Relaxed point defects in Dy2O3 (Ia-3)

Each is one defect in a periodic cell, named by the atoms that it adds and removes. Nearby atoms may have rearranged, and its site needn't be the most stable one. Unless it was free, the lattice is the bulk crystal's, which may come from another functional.

Zr in place of one Dy atom (Dy63O96Zr, charge +1), relaxed in r2SCAN:
160
Lattice="-10.5978 -10.5978 0 -10.5978 0 -10.5978 0 -10.5978 -10.5978" pbc="T T T"
O -12.009 -11.911 -20.269
O -14.847 -14.393 -19.828
O -17.274 -16.944 -19.699
Dy -12.889 -10.61 -18.55
Dy -13.585 -15.891 -18.547
Dy -15.901 -13.247 -18.204
Dy -10.575 -7.946 -18.2
O -17.273 -14.85 -17.389
O -14.517 -11.639 -17.404
O -9.223 -9.557 -17.386
O -16.944 -19.7 -17.274
O -14.851 -17.389 -17.272
O -11.645 -12.095 -17.299
O -12.098 -9.229 -16.981
O -19.7 -17.274 -16.943
O -14.404 -14.524 -16.946
Dy -13.248 -18.204 -15.901
Dy -15.895 -15.895 -15.895
Dy -18.547 -13.585 -15.891
Dy -13.251 -12.909 -15.9
Dy -10.597 -10.599 -15.894
Dy -7.946 -8.292 -15.886
O -17.389 -17.272 -14.85
O -12.098 -14.529 -14.853
O -9.109 -11.97 -14.855
O -14.398 -9.229 -14.853
O -14.393 -19.828 -14.846
O -11.639 -17.404 -14.516
O -16.947 -14.404 -14.523
O -14.854 -12.097 -14.529
O -9.559 -9.105 -14.526
O -11.643 -6.797 -14.527
O -14.524 -16.947 -14.404
O -9.229 -14.854 -14.397
O -19.828 -14.847 -14.392
O -11.972 -11.645 -14.413
O -6.668 -9.553 -14.398
Dy -15.891 -18.547 -13.585
Dy -10.601 -13.248 -13.587
Dy -18.204 -15.901 -13.247
Dy -12.909 -15.9 -13.25
Dy -13.588 -10.601 -13.248
Dy -8.293 -10.598 -13.246
Dy -2.994 -10.621 -13.249
Dy -12.903 -5.308 -13.249
Dy -10.61 -18.55 -12.889
Dy -15.9 -13.251 -12.908
Dy -5.308 -13.249 -12.903
Dy -10.598 -7.949 -12.902
O -9.229 -16.982 -12.098
O -14.53 -14.854 -12.097
O -17.299 -11.645 -12.095
O -6.669 -11.637 -12.09
O -11.971 -9.554 -12.094
O -9.225 -6.341 -12.086
O -11.911 -20.269 -12.008
O -11.645 -14.413 -11.971
O -9.554 -12.095 -11.97
O -14.855 -9.109 -11.97
O -4.214 -9.097 -11.966
O -6.341 -6.797 -11.966
O -11.638 -3.809 -11.972
O -20.269 -12.009 -11.911
O -12.095 -17.299 -11.645
O -17.405 -14.517 -11.638
O -6.797 -14.528 -11.642
O -14.414 -11.972 -11.645
O -3.809 -11.973 -11.638
O -9.101 -9.225 -11.641
O -12.091 -6.669 -11.637
Dy -7.946 -18.201 -10.575
Dy -10.599 -15.895 -10.597
Dy -5.299 -15.896 -10.596
Dy -13.248 -13.588 -10.601
Dy -18.551 -12.889 -10.61
Dy -7.949 -12.902 -10.597
Dy -15.895 -10.597 -10.598
Dy -10.598 -10.597 -10.597
Dy -5.301 -10.598 -10.597
Dy -13.247 -8.293 -10.598
Dy -2.645 -8.307 -10.585
Dy -7.947 -7.607 -10.594
Dy -10.597 -5.301 -10.598
Dy -5.299 -5.299 -10.596
Dy -13.249 -2.994 -10.62
O -9.105 -14.526 -9.558
O -12.095 -11.971 -9.553
O -17.386 -9.223 -9.557
O -6.782 -9.224 -9.55
O -14.399 -6.668 -9.553
O -3.791 -6.679 -9.557
O -9.101 -3.896 -9.55
O -0.925 -9.187 -9.284
O -9.557 -17.386 -9.223
O -14.854 -14.398 -9.229
O -16.982 -12.098 -9.229
O -6.341 -12.086 -9.225
O -11.642 -9.1 -9.224
O -9.551 -6.782 -9.223
O -9.285 -0.926 -9.187
O -11.97 -14.855 -9.109
O -9.224 -11.642 -9.1
O -14.526 -9.559 -9.105
O -3.896 -9.55 -9.101
O -6.666 -6.342 -9.097
O -11.967 -4.214 -9.097
Dy -10.598 -13.247 -8.292
Dy -15.887 -7.946 -8.292
Dy -5.295 -7.945 -8.286
Dy -10.585 -2.645 -8.307
Dy -8.293 -15.887 -7.946
Dy -18.201 -10.575 -7.946
Dy -12.903 -10.597 -7.949
Dy -7.608 -10.594 -7.946
Dy -8.287 -5.295 -7.945
Dy -2.991 -5.295 -7.947
Dy -10.594 -7.947 -7.607
Dy -5.305 -2.648 -7.61
O -14.528 -11.642 -6.796
O -9.224 -9.55 -6.782
O -11.966 -6.341 -6.796
O -1.367 -6.348 -6.802
O -6.672 -4.249 -6.791
O -9.554 -14.399 -6.667
O -11.637 -12.091 -6.669
O -6.342 -9.098 -6.666
O -4.249 -6.792 -6.672
O -9.557 -3.791 -6.678
O -6.797 -11.966 -6.341
O -12.087 -9.225 -6.34
O -9.098 -6.666 -6.341
O -3.806 -3.923 -6.345
O -6.803 -1.367 -6.348
Dy -13.249 -12.903 -5.308
Dy -10.598 -10.597 -5.301
Dy -5.299 -10.597 -5.298
Dy -7.945 -8.286 -5.294
Dy -2.648 -7.61 -5.304
Dy -10.598 -5.298 -5.298
Dy -5.3 -5.3 -5.3
Dy 0 -5.299 -5.298
Dy -7.948 -2.991 -5.294
Dy -5.299 0 -5.298
O -1.495 -3.922 -4.251
O -9.097 -11.966 -4.214
O -6.792 -6.672 -4.248
O -9.55 -9.101 -3.896
O -6.345 -3.806 -3.923
O -4.252 -1.495 -3.921
O -11.973 -11.638 -3.809
O -6.679 -9.557 -3.79
O -3.923 -6.345 -3.806
Dy -10.621 -13.249 -2.994
Dy -5.295 -7.948 -2.991
Dy -8.307 -10.586 -2.644
Dy -7.61 -5.304 -2.648
O -3.922 -4.252 -1.495
O -6.349 -6.802 -1.367
O -9.187 -9.285 -0.925
Zr 0 0.001 0.001

Zr in place of one Dy atom (Dy31O48Zr, charge +1), loosely relaxed in HSE06:
80
Lattice="0 0 -10.5978 0 10.5978 0 10.5978 0 0" pbc="T T T"
Dy 7.949 2.283 -10.592
Dy 2.657 3.001 -10.576
O 9.186 9.284 -9.673
O 3.823 1.381 -9.555
O 6.803 3.916 -9.559
O 1.486 6.707 -9.556
O 9.675 1.406 -9.289
O 1.046 3.824 -9.22
O 6.348 6.799 -9.232
O 4.212 9.111 -9.228
O 1.312 9.676 -9.191
O 6.707 1.044 -9.114
O 3.919 4.25 -9.106
O 9.222 6.385 -9.113
Dy 5.311 2.654 -8.297
Dy 0.007 7.95 -8.318
Dy 7.603 5.308 -7.951
Dy 8.311 10.591 -7.951
Dy 3.002 0.027 -7.943
Dy 2.302 5.313 -7.945
Dy 0.024 2.657 -7.599
Dy 5.286 7.948 -7.607
O 1.379 1.047 -6.775
O 9.229 4.25 -6.8
O 3.917 6.351 -6.785
O 6.68 9.554 -6.808
O 4.25 1.495 -6.679
O 6.35 3.814 -6.683
O 1.04 6.805 -6.684
O 9.552 9.11 -6.71
O 9.11 1.373 -6.386
O 1.492 3.92 -6.35
O 6.783 6.68 -6.355
O 3.797 9.228 -6.35
Dy 5.298 0.001 -5.304
Dy 2.655 2.303 -5.287
Dy 7.946 2.993 -5.313
Dy 0 5.298 -5.301
Dy 5.299 5.299 -5.301
Dy 2.648 7.602 -5.291
Dy 7.94 8.294 -5.313
Dy 10.597 10.597 -5.301
O 6.798 1.367 -4.251
O 9.105 6.676 -4.254
O 3.814 3.918 -4.249
O 1.487 9.224 -4.216
O 1.043 1.486 -3.893
O 9.554 3.793 -3.919
O 4.245 6.783 -3.92
O 6.344 9.106 -3.925
O 3.916 1.04 -3.796
O 6.678 4.244 -3.816
O 1.366 6.349 -3.8
O 9.216 9.552 -3.828
Dy 5.307 2.648 -2.996
Dy 10.569 7.943 -3.001
Dy 2.991 5.287 -2.652
Dy 8.292 5.287 -2.659
Dy 7.597 10.568 -2.657
Dy 2.283 0.008 -2.65
Dy 10.589 2.647 -2.289
Dy 5.286 7.942 -2.306
O 1.371 4.213 -1.49
O 6.675 6.345 -1.494
O 3.889 9.552 -1.489
O 9.284 0.924 -1.411
O 6.384 1.488 -1.377
O 4.249 3.8 -1.372
O 9.551 6.77 -1.383
O 0.925 9.189 -1.316
O 9.11 3.89 -1.048
O 3.792 6.682 -1.045
O 6.77 9.217 -1.048
O 1.404 1.311 -0.924
Dy 5.297 0.002 -0.004
Dy 5.296 5.299 -0.002
Dy 10.597 5.298 -0.002
Dy 7.943 7.598 -0.032
Dy 2.646 8.312 -0.01
Zr 10.595 10.595 -0.003

Zr in place of one Dy atom (Dy31O48Zr, atomic moments summing to 0.6 μB), loosely relaxed in HSE06:
80
Lattice="0 0 -10.5978 0 10.5978 0 10.5978 0 0" pbc="T T T"
Dy 5.3 0.01 -10.588
Dy 7.962 2.31 -10.581
Dy 2.641 2.978 -10.577
Dy 0.009 5.301 -10.588
Dy 5.309 5.312 -10.592
Dy 2.655 8.316 -10.59
O 3.816 1.382 -9.543
O 6.801 3.935 -9.543
O 1.5 6.691 -9.539
O 9.156 9.262 -9.542
O 9.604 1.42 -9.281
O 1.055 3.816 -9.216
O 6.359 6.814 -9.225
O 4.23 9.12 -9.208
O 1.316 9.604 -9.178
O 6.691 1.059 -9.099
O 3.924 4.254 -9.104
O 9.236 6.381 -9.107
Dy 5.307 2.658 -8.287
Dy 0.016 7.962 -8.288
Dy 2.978 0.022 -7.956
Dy 8.316 0.008 -7.943
Dy 2.31 5.307 -7.94
Dy 7.613 5.321 -7.949
Dy 0.021 2.642 -7.62
Dy 5.297 7.955 -7.595
O 1.382 1.055 -6.782
O 9.236 4.255 -6.8
O 3.927 6.35 -6.779
O 6.682 9.559 -6.79
O 4.253 1.494 -6.673
O 6.35 3.819 -6.671
O 1.055 6.801 -6.664
O 9.561 9.116 -6.676
O 9.12 1.39 -6.367
O 1.494 3.924 -6.344
O 6.795 6.685 -6.346
O 3.797 9.237 -6.343
Dy 0.009 0.01 -5.298
Dy 5.311 0.006 -5.289
Dy 2.658 2.311 -5.29
Dy 7.954 3.003 -5.301
Dy 0.006 5.309 -5.287
Dy 5.31 5.31 -5.288
Dy 2.648 7.613 -5.277
Dy 7.951 8.306 -5.295
O 6.814 1.372 -4.239
O 3.819 3.927 -4.248
O 9.11 6.692 -4.242
O 1.491 9.236 -4.217
O 1.059 1.5 -3.907
O 9.558 3.808 -3.916
O 4.252 6.795 -3.913
O 6.356 9.11 -3.907
O 9.224 9.584 -3.85
O 3.934 1.054 -3.797
O 6.684 4.252 -3.803
O 1.372 6.36 -3.784
Dy 5.32 2.648 -2.984
Dy 10.556 7.994 -2.959
Dy 2.31 0.017 -2.636
Dy 3.002 5.297 -2.644
Dy 8.305 5.304 -2.646
Dy 7.639 10.556 -2.604
Dy 0.008 2.656 -2.282
Dy 5.303 7.952 -2.293
O 1.39 4.232 -1.478
O 6.691 6.357 -1.487
O 3.922 9.562 -1.483
O 9.262 1.056 -1.442
O 6.381 1.491 -1.362
O 4.255 3.798 -1.361
O 9.583 6.748 -1.374
O 1.055 9.156 -1.336
O 1.419 1.317 -0.994
O 9.115 3.923 -1.036
O 3.808 6.682 -1.04
O 6.747 9.224 -1.014
Zr 10.519 10.519 -0.079
Dy 7.994 7.639 -0.041

Zr in place of one Dy atom (Dy31O48Zr, charge -1), relaxed in HSE06:
80
Lattice="0 0 -10.5978 0 10.5978 0 10.5978 0 0" pbc="T T T"
Dy 5.283 5.284 -10.596
Dy 7.967 7.641 -10.595
Dy 2.53 2.908 -10.457
Zr 0.175 0.176 -10.422
O 3.948 1.404 -9.62
O 1.491 6.7 -9.556
O 9.187 9.292 -9.561
O 6.796 3.935 -9.548
O 9.51 1.453 -9.255
O 0.978 3.947 -9.195
O 6.342 6.821 -9.224
O 4.221 9.135 -9.23
O 6.7 1.042 -9.106
O 3.9 4.248 -9.088
O 9.212 6.387 -9.114
O 1.342 9.51 -9.145
Dy 5.314 2.658 -8.308
Dy 10.594 7.954 -8.3
Dy 2.908 0.141 -8.068
Dy 2.29 5.314 -7.941
Dy 7.61 5.316 -7.942
Dy 8.298 10.589 -7.948
Dy 0.141 2.53 -7.69
Dy 5.265 7.98 -7.599
O 9.228 4.276 -6.799
O 3.922 6.359 -6.779
O 6.672 9.553 -6.791
O 1.403 0.978 -6.651
O 4.248 1.51 -6.698
O 6.358 3.82 -6.676
O 1.05 6.796 -6.663
O 9.545 9.1 -6.662
O 9.134 1.369 -6.377
O 1.51 3.9 -6.35
O 6.781 6.687 -6.338
O 3.798 9.229 -6.322
Dy 5.283 0.002 -5.314
Dy 2.657 2.29 -5.284
Dy 7.979 2.999 -5.333
Dy 0.001 5.283 -5.315
Dy 5.299 5.299 -5.299
Dy 2.655 7.61 -5.283
Dy 7.946 8.293 -5.292
Dy 10.594 10.595 -5.272
O 6.82 1.374 -4.256
O 3.819 3.922 -4.24
O 9.116 6.681 -4.244
O 1.484 9.212 -4.211
O 1.042 1.492 -3.898
O 9.552 3.807 -3.926
O 4.26 6.782 -3.911
O 6.354 9.116 -3.917
O 3.935 1.05 -3.802
O 6.687 4.26 -3.816
O 1.374 6.342 -3.778
O 9.223 9.538 -3.788
Dy 5.315 2.655 -2.988
Dy 0.003 7.967 -2.957
Dy 8.293 5.306 -2.652
Dy 7.641 0.003 -2.631
Dy 2.999 5.265 -2.618
Dy 2.298 10.594 -2.644
Dy 10.589 2.65 -2.299
Dy 5.306 7.946 -2.305
O 1.368 4.221 -1.463
O 6.681 6.354 -1.482
O 3.935 9.545 -1.498
O 9.292 1.037 -1.41
O 6.387 1.485 -1.386
O 4.276 3.799 -1.37
O 9.538 6.81 -1.375
O 1.036 9.187 -1.306
O 1.452 1.343 -1.088
O 9.1 3.936 -1.053
O 6.81 9.223 -1.06
O 3.807 6.672 -1.045
Dy 7.954 2.298 -0.004
Dy 10.594 5.326 -0.004
Dy 2.65 8.299 -0.009
Dy 5.326 10.595 -0.003

Br in place of one O atom (BrDy32O47, charge -1), loosely relaxed in r2SCAN:
80
Lattice="0 0 -10.5978 0 10.5978 0 10.5978 0 0" pbc="T T T"
Dy 5.308 0.014 -10.595
Dy 7.94 7.625 -10.594
Dy 2.661 8.259 -10.594
Dy 0.004 10.593 -10.572
Dy 7.846 2.292 -10.515
Dy 0.027 5.375 -10.519
O 3.795 1.39 -9.6
O 9.116 9.224 -9.566
O 6.752 3.946 -9.536
O 1.524 6.675 -9.549
O 3.893 4.362 -9.293
O 4.273 9.08 -9.262
O 9.531 1.494 -9.221
O 1.018 3.785 -9.221
O 6.363 6.787 -9.243
O 6.651 1.008 -9.106
O 9.231 6.361 -9.078
O 1.382 9.531 -9.108
Dy 5.188 2.789 -8.25
Dy 0.043 7.894 -8.306
Dy 3.05 10.57 -7.985
Dy 8.237 10.579 -7.976
Dy 2.416 5.177 -7.852
Dy 7.636 5.271 -7.939
Dy 0.013 2.626 -7.587
Dy 5.308 7.932 -7.631
O 1.435 1.006 -6.878
O 4.457 1.294 -6.782
O 3.915 6.448 -6.815
O 6.68 9.5 -6.791
O 6.494 3.742 -6.678
O 9.244 4.234 -6.748
O 9.486 8.981 -6.742
O 1.032 6.801 -6.629
O 9.122 1.278 -6.361
O 6.784 6.626 -6.384
O 1.395 3.927 -6.314
O 3.8 9.205 -6.343
Dy 2.998 2.504 -5.665
Dy 0.002 10.348 -5.543
Dy 5.223 5.181 -5.428
Dy 7.984 2.955 -5.258
Dy -0.001 5.287 -5.262
Dy 2.672 7.599 -5.299
Dy 7.903 8.22 -5.31
Dy 5.308 10.539 -5.29
O 6.811 1.336 -4.241
O 3.808 3.91 -4.189
O 9.094 6.684 -4.231
O 1.518 9.258 -4.244
Br 0.879 1.852 -4.11
O 3.93 1.032 -3.858
O 4.245 6.767 -3.943
O 6.381 9.062 -3.916
O 9.258 9.557 -3.88
O 9.493 3.869 -3.774
O 6.658 4.22 -3.817
O 1.364 6.363 -3.777
Dy 5.293 2.631 -3
Dy 0.002 7.957 -2.984
Dy 2.99 5.291 -2.658
Dy 8.23 5.347 -2.657
Dy 7.639 10.59 -2.66
Dy 2.38 10.563 -2.611
Dy 5.295 7.933 -2.339
Dy 10.41 2.823 -1.96
O 6.66 6.399 -1.515
O 3.935 9.551 -1.509
O 9.169 1.057 -1.413
O 6.333 1.483 -1.376
O 4.259 3.796 -1.404
O 1.347 4.328 -1.425
O 9.552 6.834 -1.359
O 1.065 9.112 -1.371
O 1.456 1.394 -1.077
O 3.807 6.682 -1.079
O 6.8 9.234 -1.056
O 8.977 4.034 -0.894
Dy 2.656 3.019 -0.007
Dy 5.313 5.308 -0.045

Br in place of one O atom (BrDy32O47, atomic moments summing to 0.7 μB), loosely relaxed in r2SCAN:
80
Lattice="0 0 -10.5978 0 10.5978 0 10.5978 0 0" pbc="T T T"
Dy 7.933 7.623 -10.592
Dy -0.001 10.595 -10.583
Dy 7.859 2.296 -10.534
Dy 0.009 5.379 -10.529
O 3.791 1.382 -9.593
O 9.108 9.231 -9.572
O 6.754 3.936 -9.532
O 1.522 6.673 -9.533
O 4.271 9.072 -9.266
O 9.531 1.497 -9.228
O 1.02 3.793 -9.227
O 3.902 4.313 -9.225
O 6.355 6.778 -9.231
O 6.638 1.039 -9.107
O 9.22 6.36 -9.076
O 1.375 9.534 -9.111
Dy 5.241 2.734 -8.282
Dy 0.019 7.909 -8.315
Dy 3.044 10.556 -7.993
Dy 8.232 10.585 -7.983
Dy 2.363 5.24 -7.901
Dy 7.625 5.273 -7.934
Dy 0.008 2.628 -7.595
Dy 5.302 7.925 -7.626
O 1.449 1.028 -6.879
O 4.444 1.314 -6.786
O 3.919 6.395 -6.806
O 9.476 8.992 -6.752
O 6.669 9.506 -6.801
O 6.442 3.75 -6.665
O 9.238 4.227 -6.744
O 1.032 6.804 -6.645
O 9.118 1.283 -6.369
O 1.442 3.943 -6.354
O 6.782 6.631 -6.363
O 3.801 9.194 -6.351
Dy 3.009 2.496 -5.663
Dy 0.001 10.348 -5.554
Dy 5.262 5.226 -5.374
Dy 7.981 2.958 -5.256
Dy 0.002 5.284 -5.261
Dy 2.671 7.59 -5.297
Dy 7.908 8.236 -5.309
Dy 5.312 10.535 -5.295
O 1.518 9.259 -4.258
O 6.798 1.343 -4.245
O 3.817 3.93 -4.219
O 9.099 6.685 -4.241
Br 0.87 1.864 -4.132
O 3.902 1.066 -3.899
O 4.261 6.772 -3.938
O 6.374 9.068 -3.916
O 9.258 9.565 -3.891
O 9.49 3.869 -3.777
O 6.657 4.239 -3.811
O 1.367 6.363 -3.785
Dy 5.291 2.638 -3.002
Dy 0.002 7.962 -2.991
Dy 2.988 5.298 -2.653
Dy 7.635 10.595 -2.664
Dy 8.239 5.355 -2.649
Dy 2.373 10.567 -2.621
Dy 5.296 7.938 -2.325
Dy 10.413 2.835 -1.953
O 6.652 6.388 -1.5
O 3.93 9.56 -1.516
O 9.17 1.065 -1.425
O 6.326 1.485 -1.381
O 4.249 3.801 -1.397
O 1.349 4.338 -1.422
O 9.548 6.842 -1.361
O 1.066 9.119 -1.38
O 1.457 1.4 -1.089
O 3.8 6.68 -1.067
O 6.796 9.236 -1.055
O 8.977 4.043 -0.892
Dy 5.303 0.007 -0.008
Dy 2.651 3.013 -0.009
Dy 5.301 5.31 -0.027
Dy 2.654 8.268 -0.004

Br in place of one O atom (BrDy64O95, charge +1), loosely relaxed in r2SCAN:
160
Lattice="-10.5978 -10.5978 0 -10.5978 0 -10.5978 0 -10.5978 -10.5978" pbc="T T T"
O -12.094 -11.957 -20.176
O -14.87 -14.396 -19.815
O -17.284 -16.948 -19.693
Dy -12.956 -10.605 -18.586
Dy -13.609 -15.893 -18.541
Dy -15.922 -13.239 -18.206
Dy -10.571 -7.983 -18.199
O -16.787 -19.784 -17.364
O -17.275 -14.848 -17.384
O -11.741 -12.211 -17.355
O -14.556 -11.64 -17.393
O -9.144 -9.583 -17.449
O -14.882 -17.395 -17.261
O -19.638 -17.267 -16.986
O -12.067 -9.317 -16.966
O -14.414 -14.522 -16.949
Dy -18.236 -18.78 -16.157
Dy -10.596 -10.879 -16.162
Dy -13.256 -18.21 -15.893
Dy -15.873 -15.863 -15.883
Dy -10.611 -15.882 -15.896
Dy -18.553 -13.591 -15.888
Dy -13.299 -12.926 -15.894
Dy -10.573 -5.333 -15.846
O -17.349 -17.25 -14.875
O -9.071 -11.944 -14.853
O -14.411 -19.838 -14.846
O -12.105 -14.515 -14.843
O -14.401 -9.237 -14.841
Br -9.796 -8.763 -14.716
O -11.643 -17.387 -14.53
O -16.941 -14.397 -14.514
O -14.853 -12.094 -14.517
O -11.938 -11.634 -14.485
O -6.711 -9.525 -14.482
O -14.518 -16.947 -14.39
O -19.812 -14.86 -14.381
O -9.23 -14.837 -14.396
O -11.702 -6.738 -14.365
Dy -15.891 -18.551 -13.589
Dy -10.598 -13.243 -13.588
Dy -13.563 -10.599 -13.262
Dy -18.194 -15.896 -13.235
Dy -12.9 -15.899 -13.241
Dy -8.233 -10.641 -13.197
Dy -2.985 -10.602 -13.24
Dy -12.945 -5.24 -13.233
Dy -10.598 -18.544 -12.91
Dy -15.887 -13.254 -12.899
Dy -5.303 -13.253 -12.899
Dy -10.767 -7.754 -12.532
O -11.97 -20.148 -12.094
O -9.228 -16.943 -12.095
O -14.518 -14.861 -12.085
O -17.262 -11.652 -12.102
O -6.671 -11.633 -12.094
O -11.634 -14.39 -11.967
O -20.142 -12.095 -11.965
O -9.542 -12.076 -11.971
O -12.015 -9.531 -12.026
O -14.86 -9.118 -11.973
O -4.26 -9.101 -11.97
O -6.354 -6.806 -11.97
O -9.235 -6.254 -12.005
O -11.661 -3.761 -11.952
O -14.373 -11.981 -11.656
O -9.126 -9.193 -11.664
O -12.096 -17.267 -11.642
O -17.381 -14.536 -11.637
O -6.815 -14.517 -11.641
O -3.821 -11.957 -11.635
O -12.207 -6.557 -11.483
Dy -7.955 -18.21 -10.602
Dy -10.598 -15.905 -10.597
Dy -5.325 -15.882 -10.591
Dy -13.242 -13.603 -10.585
Dy -18.531 -12.912 -10.614
Dy -7.958 -12.911 -10.578
Dy -15.884 -10.623 -10.622
Dy -10.606 -10.605 -10.575
Dy -5.302 -10.584 -10.586
Dy -2.646 -8.286 -10.602
Dy -7.943 -7.587 -10.57
Dy -5.282 -5.309 -10.59
Dy -13.275 -2.97 -10.587
Dy -13.313 -8.313 -10.544
Dy -10.602 -5.206 -10.532
O -9.112 -14.515 -9.554
O -17.374 -9.237 -9.587
O -12.088 -11.98 -9.542
O -6.804 -9.219 -9.546
O -14.429 -6.66 -9.543
O -3.796 -6.681 -9.533
O -9.084 -3.915 -9.531
O -9.562 -17.398 -9.229
O -14.831 -14.435 -9.212
O -16.912 -12.133 -9.247
O -6.356 -12.087 -9.228
O -11.646 -9.099 -9.218
O -1.053 -9.101 -9.226
O -9.572 -6.779 -9.214
O -11.959 -14.869 -9.086
O -9.235 -11.644 -9.094
O -14.518 -9.577 -9.108
O -3.945 -9.547 -9.109
O -6.668 -6.341 -9.087
O -11.995 -4.225 -9.078
O -9.214 -1.051 -9.105
Dy -10.602 -13.259 -8.27
Dy -15.869 -7.942 -8.344
Dy -5.298 -7.945 -8.269
Dy -10.593 -2.662 -8.331
Dy -8.295 -15.876 -7.961
Dy -18.149 -10.645 -7.996
Dy -12.899 -10.611 -7.934
Dy -7.619 -10.589 -7.937
Dy -8.284 -5.3 -7.927
Dy -2.957 -5.331 -7.923
Dy -10.609 -7.94 -7.597
Dy -5.276 -2.686 -7.607
O -14.508 -11.678 -6.793
O -9.235 -9.542 -6.791
O -11.99 -6.334 -6.789
O -6.66 -4.275 -6.782
O -11.636 -12.092 -6.663
O -6.353 -9.099 -6.663
O -1.338 -6.396 -6.733
O -9.553 -3.767 -6.664
O -9.571 -14.421 -6.644
O -4.215 -6.833 -6.643
O -6.777 -1.402 -6.353
O -6.813 -11.966 -6.338
O -12.104 -9.226 -6.338
O -9.114 -6.656 -6.333
O -3.785 -3.954 -6.336
Dy -13.226 -12.924 -5.296
Dy -10.6 -10.592 -5.29
Dy -5.314 -10.594 -5.291
Dy -7.958 -8.284 -5.29
Dy -5.283 -5.325 -5.289
Dy -7.919 -3.01 -5.294
Dy -5.269 -0.059 -5.297
Dy -2.617 -7.641 -5.249
O -9.106 -11.97 -4.25
O -1.477 -3.93 -4.251
O -6.798 -6.673 -4.249
O -9.556 -9.102 -3.923
O -6.33 -3.815 -3.919
O -4.239 -1.521 -3.918
O -11.968 -11.646 -3.797
O -6.678 -9.549 -3.8
O -3.93 -6.35 -3.789
Dy -10.591 -13.242 -2.984
Dy -5.305 -7.952 -2.984
Dy -8.291 -10.598 -2.651
Dy -7.613 -5.304 -2.648
O -3.961 -4.228 -1.476
O -6.344 -6.789 -1.367
O -9.104 -9.225 -1.05
Dy -10.592 -10.591 -0.004

Br in place of one O atom (BrDy32O47, charge +1), loosely relaxed in HSE06:
80
Lattice="0 0 -10.5978 0 10.5978 0 10.5978 0 0" pbc="T T T"
Dy 7.886 2.28 -10.559
Dy 2.652 3.01 -10.587
Dy 5.295 5.302 -10.595
Dy 7.926 7.608 -10.588
Dy 10.596 10.594 -10.592
Dy 10.596 5.382 -10.539
O 3.816 1.37 -9.592
O 9.114 9.223 -9.579
O 6.773 3.918 -9.533
O 1.499 6.694 -9.543
O 4.271 9.074 -9.256
O 9.542 1.49 -9.226
O 1.02 3.815 -9.226
O 6.347 6.762 -9.214
O 6.666 1.027 -9.13
O 3.913 4.244 -9.098
O 9.212 6.356 -9.081
O 1.379 9.541 -9.112
Dy 5.329 2.654 -8.341
Dy 10.595 7.921 -8.327
Dy 2.306 5.316 -7.953
Dy 3.042 10.559 -7.998
Dy 8.251 10.571 -7.989
Dy 7.615 5.277 -7.934
Dy 0.019 2.618 -7.598
Dy 5.301 7.919 -7.614
O 1.448 1.016 -6.849
O 4.392 1.418 -6.766
O 3.929 6.326 -6.782
O 9.468 8.995 -6.757
O 6.662 9.52 -6.797
O 6.352 3.775 -6.657
O 9.239 4.208 -6.744
O 1.035 6.805 -6.656
O 9.122 1.281 -6.38
O 1.544 3.933 -6.392
O 6.797 6.65 -6.355
O 3.809 9.195 -6.36
Dy 2.942 2.411 -5.555
Dy 10.586 10.33 -5.551
Dy 7.97 2.962 -5.267
Dy 0.013 5.278 -5.266
Dy 5.34 5.31 -5.288
Dy 2.675 7.578 -5.296
Dy 7.917 8.254 -5.302
Dy 5.316 10.545 -5.301
O 3.851 3.938 -4.288
O 9.116 6.676 -4.252
O 1.513 9.245 -4.259
O 6.78 1.355 -4.247
Br 0.8 1.818 -4.121
O 3.875 1.077 -3.889
O 4.268 6.782 -3.915
O 6.36 9.086 -3.918
O 9.255 9.548 -3.886
O 9.498 3.862 -3.789
O 6.678 4.24 -3.801
O 1.383 6.35 -3.801
Dy 5.301 2.643 -3
Dy 0.007 7.949 -2.999
Dy 7.631 0 -2.668
Dy 3.001 5.295 -2.648
Dy 8.262 5.347 -2.64
Dy 2.364 10.54 -2.605
Dy 5.306 7.935 -2.301
Dy 10.433 2.843 -1.954
O 6.648 6.361 -1.477
O 3.93 9.549 -1.509
O 9.181 1.074 -1.439
O 6.328 1.477 -1.389
O 4.24 3.803 -1.385
O 1.362 4.34 -1.417
O 9.54 6.836 -1.366
O 1.068 9.116 -1.383
O 1.468 1.407 -1.087
O 3.802 6.669 -1.051
O 6.8 9.224 -1.065
O 9.001 4.032 -0.9
Dy 2.657 8.279 -0.004
Dy 5.31 10.586 -0.023
